Relaxed point defects in TaN (P-6m2)

Each is one defect in a periodic cell, named by the atoms that it adds and removes. Nearby atoms may have rearranged, and its site needn't be the most stable one. Unless it was free, the lattice is the bulk crystal's, which may come from another functional.

One interstitial Be atom (BeN36Ta36), relaxed in r2SCAN with the lattice free:
73
Lattice="4.4133 7.6441 0 4.4133 -7.6441 0 0 0 -11.5813" pbc="T T T"
N 4.428 -5.956 -10.146
N 2.937 -3.402 -10.146
N 5.884 -3.401 -10.146
N 4.412 -0.85 -10.146
N 7.357 -0.85 -10.146
N 1.471 -0.834 -10.146
Be 1.471 0.847 -10.146
N 2.927 1.688 -10.146
N 5.884 1.703 -10.146
N 4.419 4.242 -10.146
Ta 4.411 -2.551 -8.696
Ta 5.884 0 -8.696
Ta 4.417 2.548 -8.689
Ta 7.352 2.548 -8.689
Ta 2.944 5.093 -8.696
Ta 5.884 5.09 -8.689
Ta 5.884 -5.037 -8.644
Ta 2.995 -0.032 -8.644
Ta 8.774 -0.032 -8.644
N 2.938 -3.401 -7.25
N 5.884 1.701 -7.25
N 4.417 4.243 -7.25
N 4.409 -5.945 -7.237
N 5.884 -3.388 -7.238
N 1.471 -0.856 -7.237
N 4.423 -0.857 -7.238
N 7.346 -0.857 -7.238
N 2.946 1.699 -7.237
Ta 4.412 -2.551 -5.797
Ta 2.942 -0.002 -5.79
Ta 5.884 0 -5.797
Ta 1.471 2.546 -5.79
Ta 4.414 2.547 -5.799
Ta 7.355 2.547 -5.799
Ta 2.944 5.093 -5.797
Ta 5.884 5.093 -5.799
Ta 4.413 7.642 -5.79
N 4.411 -5.946 -4.355
N 2.941 -3.4 -4.355
N 5.884 -3.397 -4.355
N 1.471 -0.853 -4.355
N 4.415 -0.852 -4.355
N 7.354 -0.852 -4.355
N 2.944 1.698 -4.355
N 5.884 1.698 -4.355
N 4.414 4.244 -4.355
Ta 4.412 -2.551 -2.914
Ta 2.942 -0.002 -2.921
Ta 5.884 0 -2.914
Ta 1.471 2.546 -2.921
Ta 4.414 2.547 -2.912
Ta 7.355 2.547 -2.912
Ta 2.944 5.093 -2.914
Ta 5.884 5.093 -2.912
Ta 4.413 7.642 -2.921
N 4.409 -5.945 -1.474
N 2.938 -3.401 -1.46
N 5.884 -3.388 -1.473
N 1.471 -0.856 -1.474
N 4.423 -0.857 -1.473
N 7.346 -0.857 -1.473
N 2.946 1.699 -1.474
N 5.884 1.701 -1.46
N 4.417 4.243 -1.46
Ta 5.884 -5.037 -0.067
Ta 2.995 -0.032 -0.067
Ta 8.774 -0.032 -0.067
Ta 4.411 -2.551 -0.015
Ta 5.884 0 -0.015
Ta 4.417 2.548 -0.021
Ta 7.352 2.548 -0.021
Ta 2.944 5.093 -0.015
Ta 5.884 5.09 -0.021
